Relaxed structures from a DFT study of Ta(HBr)(NH)Br adsorbed on N-terminated ε-TaN(10-11)

They can include metastable forms and reference structures, such as a clean host or a free molecule. Learned potentials proposed many of the starting structures, and made any amorphous part.

A slab (Br2H2N49Ta49), relaxed in rev-vdW-DF2 with the first 56 atoms held:
102
Lattice="10.7408 0 0 0 10.4199 0 0 0 27.5" pbc="T T F"
N 3.712 1.023 6
N 9.083 3.628 6
N 3.712 6.233 6
N 9.083 8.838 6
Ta 5.541 0 6.553
Ta 0.17 2.605 6.553
Ta 5.541 5.21 6.553
Ta 0.17 7.815 6.553
Ta 2.224 0 6.961
N 7.594 0.559 6.961
Ta 7.594 2.605 6.961
N 2.224 3.164 6.961
Ta 2.224 5.21 6.961
N 7.594 5.769 6.961
Ta 7.594 7.815 6.961
N 2.224 8.374 6.961
Ta 9.648 0 7.369
Ta 4.277 2.605 7.369
Ta 9.648 5.21 7.369
Ta 4.277 7.815 7.369
N 0.735 1.023 7.922
N 6.106 3.628 7.922
N 0.735 6.233 7.922
N 6.106 8.838 7.922
N 5.292 1.023 8.447
N 10.662 3.628 8.447
N 5.292 6.233 8.447
N 10.662 8.838 8.447
Ta 7.12 0 9
Ta 1.75 2.605 9
Ta 7.12 5.21 9
Ta 1.75 7.815 9
Ta 3.803 0 9.408
N 9.174 0.559 9.408
Ta 9.174 2.605 9.408
N 3.803 3.164 9.408
Ta 3.803 5.21 9.408
N 9.174 5.769 9.408
Ta 9.174 7.815 9.408
N 3.803 8.374 9.408
Ta 0.486 0 9.816
Ta 5.857 2.605 9.816
Ta 0.486 5.21 9.816
Ta 5.857 7.815 9.816
N 2.315 1.023 10.369
N 7.685 3.628 10.369
N 2.315 6.233 10.369
N 7.685 8.838 10.369
N 6.872 1.023 10.894
N 1.501 3.628 10.894
N 6.872 6.233 10.894
N 1.501 8.838 10.894
Ta 8.7 0 11.447
Ta 3.33 2.605 11.447
Ta 8.7 5.21 11.447
Ta 3.33 7.815 11.447
N 0.022 0.575 11.805
Ta 5.387 5.202 11.848
Ta 5.392 10.413 11.846
Ta 0.009 2.606 11.862
N 5.386 3.161 11.861
N 0.008 5.763 11.863
Ta 0.021 7.805 11.865
N 5.382 8.373 11.858
Ta 7.444 2.614 12.279
Ta 2.062 5.207 12.265
Ta 7.438 7.812 12.271
Ta 2.085 10.41 12.253
N 3.921 1.023 12.789
N 9.257 3.632 12.825
N 3.894 6.229 12.79
N 9.271 8.837 12.799
N 8.43 0.989 13.312
N 3.034 3.603 13.341
N 3.03 8.796 13.342
N 8.412 6.203 13.392
Ta 10.385 0.029 13.852
Ta 4.985 2.619 13.949
Ta 10.353 5.188 13.939
Ta 4.954 7.845 13.927
N 1.673 0.585 14.288
Ta 1.491 2.594 14.277
N 6.977 3.226 14.292
Ta 6.83 5.216 14.255
N 1.616 5.811 14.317
Ta 1.46 7.829 14.294
N 6.96 8.415 14.281
Ta 6.929 0.001 14.382
Ta 3.745 0.03 14.595
Ta 3.71 5.252 14.594
Ta 9.079 2.476 14.688
Ta 9.011 7.899 14.672
N 5.345 0.994 15.188
N 10.724 3.555 15.162
N 5.346 6.199 15.161
N 0.019 8.914 15.276
N 8.085 1.133 16.063
Ta 9.44 10.111 16.392
H 7.383 1.456 16.745
Br 8.588 7.77 17.371
Br 0.626 0.177 18.131
H 0.902 9.503 19.133

A slab (Br2H2N49Ta49), relaxed in rev-vdW-DF2 with the first 56 atoms held:
102
Lattice="10.7408 0 0 0 10.4199 0 0 0 27.5" pbc="T T F"
N 3.712 1.023 6
N 9.083 3.628 6
N 3.712 6.233 6
N 9.083 8.838 6
Ta 5.541 0 6.553
Ta 0.17 2.605 6.553
Ta 5.541 5.21 6.553
Ta 0.17 7.815 6.553
Ta 2.224 0 6.961
N 7.594 0.559 6.961
Ta 7.594 2.605 6.961
N 2.224 3.164 6.961
Ta 2.224 5.21 6.961
N 7.594 5.769 6.961
Ta 7.594 7.815 6.961
N 2.224 8.374 6.961
Ta 9.648 0 7.369
Ta 4.277 2.605 7.369
Ta 9.648 5.21 7.369
Ta 4.277 7.815 7.369
N 0.735 1.023 7.922
N 6.106 3.628 7.922
N 0.735 6.233 7.922
N 6.106 8.838 7.922
N 5.292 1.023 8.447
N 10.662 3.628 8.447
N 5.292 6.233 8.447
N 10.662 8.838 8.447
Ta 7.12 0 9
Ta 1.75 2.605 9
Ta 7.12 5.21 9
Ta 1.75 7.815 9
Ta 3.803 0 9.408
N 9.174 0.559 9.408
Ta 9.174 2.605 9.408
N 3.803 3.164 9.408
Ta 3.803 5.21 9.408
N 9.174 5.769 9.408
Ta 9.174 7.815 9.408
N 3.803 8.374 9.408
Ta 0.486 0 9.816
Ta 5.857 2.605 9.816
Ta 0.486 5.21 9.816
Ta 5.857 7.815 9.816
N 2.315 1.023 10.369
N 7.685 3.628 10.369
N 2.315 6.233 10.369
N 7.685 8.838 10.369
N 6.872 1.023 10.894
N 1.501 3.628 10.894
N 6.872 6.233 10.894
N 1.501 8.838 10.894
Ta 8.7 0 11.447
Ta 3.33 2.605 11.447
Ta 8.7 5.21 11.447
Ta 3.33 7.815 11.447
N 0.022 0.574 11.805
Ta 5.387 5.202 11.848
Ta 5.392 10.413 11.846
Ta 0.009 2.606 11.862
N 5.386 3.161 11.861
N 0.008 5.763 11.863
Ta 0.021 7.805 11.865
N 5.382 8.373 11.858
Ta 7.444 2.614 12.279
Ta 2.062 5.207 12.265
Ta 7.438 7.812 12.271
Ta 2.085 10.41 12.253
N 3.921 1.023 12.789
N 9.257 3.632 12.825
N 3.894 6.229 12.79
N 9.271 8.837 12.798
N 8.43 0.988 13.313
N 3.034 3.603 13.341
N 3.03 8.796 13.342
N 8.412 6.203 13.392
Ta 10.385 0.028 13.852
Ta 4.985 2.619 13.949
Ta 10.353 5.188 13.939
Ta 4.954 7.845 13.927
N 1.673 0.585 14.288
Ta 1.491 2.594 14.278
N 6.977 3.226 14.292
Ta 6.83 5.216 14.255
N 1.616 5.812 14.317
Ta 1.459 7.829 14.295
N 6.96 8.414 14.281
Ta 6.929 0.001 14.382
Ta 3.745 0.03 14.595
Ta 3.71 5.252 14.594
Ta 9.079 2.476 14.688
Ta 9.011 7.9 14.671
N 5.345 0.994 15.188
N 10.724 3.554 15.162
N 5.346 6.199 15.16
N 0.019 8.914 15.278
N 8.085 1.133 16.063
Ta 9.439 10.11 16.393
H 7.382 1.456 16.745
Br 8.586 7.769 17.37
Br 0.6 0.168 18.158
H 0.849 9.495 19.17

A slab (Br2H2N49Ta49), relaxed in rev-vdW-DF2 with the first 56 atoms held:
102
Lattice="10.7408 0 0 0 10.4199 0 0 0 27.5" pbc="T T F"
N 3.712 1.023 6
N 9.083 3.628 6
N 3.712 6.233 6
N 9.083 8.838 6
Ta 5.541 0 6.553
Ta 0.17 2.605 6.553
Ta 5.541 5.21 6.553
Ta 0.17 7.815 6.553
Ta 2.224 0 6.961
N 7.594 0.559 6.961
Ta 7.594 2.605 6.961
N 2.224 3.164 6.961
Ta 2.224 5.21 6.961
N 7.594 5.769 6.961
Ta 7.594 7.815 6.961
N 2.224 8.374 6.961
Ta 9.648 0 7.369
Ta 4.277 2.605 7.369
Ta 9.648 5.21 7.369
Ta 4.277 7.815 7.369
N 0.735 1.023 7.922
N 6.106 3.628 7.922
N 0.735 6.233 7.922
N 6.106 8.838 7.922
N 5.292 1.023 8.447
N 10.662 3.628 8.447
N 5.292 6.233 8.447
N 10.662 8.838 8.447
Ta 7.12 0 9
Ta 1.75 2.605 9
Ta 7.12 5.21 9
Ta 1.75 7.815 9
Ta 3.803 0 9.408
N 9.174 0.559 9.408
Ta 9.174 2.605 9.408
N 3.803 3.164 9.408
Ta 3.803 5.21 9.408
N 9.174 5.769 9.408
Ta 9.174 7.815 9.408
N 3.803 8.374 9.408
Ta 0.486 0 9.816
Ta 5.857 2.605 9.816
Ta 0.486 5.21 9.816
Ta 5.857 7.815 9.816
N 2.315 1.023 10.369
N 7.685 3.628 10.369
N 2.315 6.233 10.369
N 7.685 8.838 10.369
N 6.872 1.023 10.894
N 1.501 3.628 10.894
N 6.872 6.233 10.894
N 1.501 8.838 10.894
Ta 8.7 0 11.447
Ta 3.33 2.605 11.447
Ta 8.7 5.21 11.447
Ta 3.33 7.815 11.447
Ta 5.393 5.204 11.849
N 0.02 5.784 11.803
Ta 5.386 10.411 11.845
N 0.011 0.552 11.869
Ta 0.024 2.591 11.866
N 5.379 3.164 11.854
Ta 0.007 7.818 11.861
N 5.386 8.371 11.86
Ta 2.061 -0.001 12.267
Ta 7.436 2.598 12.263
Ta 2.086 5.198 12.253
Ta 7.445 7.825 12.28
N 3.895 1.019 12.788
N 9.276 3.623 12.805
N 3.924 6.231 12.794
N 9.258 8.842 12.828
N 3.026 3.583 13.35
N 8.425 6.192 13.312
N 3.04 8.818 13.341
N 8.413 0.997 13.382
Ta 10.392 5.23 13.83
Ta 4.952 2.633 13.922
Ta 10.344 10.396 13.948
Ta 4.992 7.824 13.951
Ta 6.838 0.007 14.256
N 1.61 0.608 14.317
Ta 1.454 2.625 14.306
N 6.965 3.191 14.284
N 1.672 5.795 14.283
Ta 1.494 7.807 14.26
N 6.981 8.435 14.296
Ta 6.957 5.205 14.422
Ta 3.709 0.049 14.596
Ta 3.748 5.245 14.604
Ta 8.991 2.739 14.654
Ta 9.082 7.659 14.69
N 5.352 0.989 15.157
N 5.352 6.204 15.195
N 10.73 8.744 15.159
N 0.002 3.725 15.313
N 8.088 6.335 16.064
Ta 9.455 4.889 16.452
H 7.416 6.664 16.772
Br 1.406 5.806 17.486
Br 9.076 4.229 18.834
H 1.328 5.265 18.828

A slab (Br2H2N49Ta49), relaxed in rev-vdW-DF2 with the first 56 atoms held:
102
Lattice="10.7408 0 0 0 10.4199 0 0 0 27.5" pbc="T T F"
N 3.712 1.023 6
N 9.083 3.628 6
N 3.712 6.233 6
N 9.083 8.838 6
Ta 5.541 0 6.553
Ta 0.17 2.605 6.553
Ta 5.541 5.21 6.553
Ta 0.17 7.815 6.553
Ta 2.224 0 6.961
N 7.594 0.559 6.961
Ta 7.594 2.605 6.961
N 2.224 3.164 6.961
Ta 2.224 5.21 6.961
N 7.594 5.769 6.961
Ta 7.594 7.815 6.961
N 2.224 8.374 6.961
Ta 9.648 0 7.369
Ta 4.277 2.605 7.369
Ta 9.648 5.21 7.369
Ta 4.277 7.815 7.369
N 0.735 1.023 7.922
N 6.106 3.628 7.922
N 0.735 6.233 7.922
N 6.106 8.838 7.922
N 5.292 1.023 8.447
N 10.662 3.628 8.447
N 5.292 6.233 8.447
N 10.662 8.838 8.447
Ta 7.12 0 9
Ta 1.75 2.605 9
Ta 7.12 5.21 9
Ta 1.75 7.815 9
Ta 3.803 0 9.408
N 9.174 0.559 9.408
Ta 9.174 2.605 9.408
N 3.803 3.164 9.408
Ta 3.803 5.21 9.408
N 9.174 5.769 9.408
Ta 9.174 7.815 9.408
N 3.803 8.374 9.408
Ta 0.486 0 9.816
Ta 5.857 2.605 9.816
Ta 0.486 5.21 9.816
Ta 5.857 7.815 9.816
N 2.315 1.023 10.369
N 7.685 3.628 10.369
N 2.315 6.233 10.369
N 7.685 8.838 10.369
N 6.872 1.023 10.894
N 1.501 3.628 10.894
N 6.872 6.233 10.894
N 1.501 8.838 10.894
Ta 8.7 0 11.447
Ta 3.33 2.605 11.447
Ta 8.7 5.21 11.447
Ta 3.33 7.815 11.447
N 0.008 0.546 11.842
N 5.39 3.172 11.808
Ta 0.016 2.594 11.855
Ta 5.384 5.215 11.863
N 0.021 5.754 11.869
Ta 0.026 7.79 11.851
N 5.391 8.38 11.862
Ta 5.398 10.417 11.874
Ta 7.445 2.585 12.262
Ta 2.077 5.216 12.284
Ta 7.442 7.821 12.275
Ta 2.06 10.404 12.26
N 3.873 1.017 12.773
N 9.266 3.633 12.798
N 3.896 6.247 12.812
N 9.28 8.825 12.786
N 8.414 6.209 13.349
N 3.054 8.825 13.347
N 8.429 0.97 13.35
N 3.043 3.602 13.367
Ta 4.915 2.627 13.799
Ta 10.359 5.203 13.947
Ta 4.986 7.853 13.939
Ta 10.361 10.404 13.912
Ta 1.472 2.555 14.243
N 1.633 0.541 14.334
N 6.963 3.155 14.251
Ta 6.868 5.202 14.304
N 1.638 5.803 14.323
Ta 1.506 7.809 14.277
N 7.018 8.459 14.33
Ta 6.889 0.028 14.385
Ta 3.718 0.073 14.588
Ta 9.105 7.837 14.593
Ta 9.114 2.542 14.674
Ta 3.775 5.222 14.656
N 5.408 6.251 15.148
N 0.017 3.541 15.16
N 0.009 8.789 15.165
N 5.284 1.156 15.36
N 7.961 1.628 16.167
Ta 6.258 2.739 16.162
H 8.324 1.108 16.97
Br 3.817 3.896 17.117
H 5.476 4.423 18.338
Br 6.909 4.008 18.583
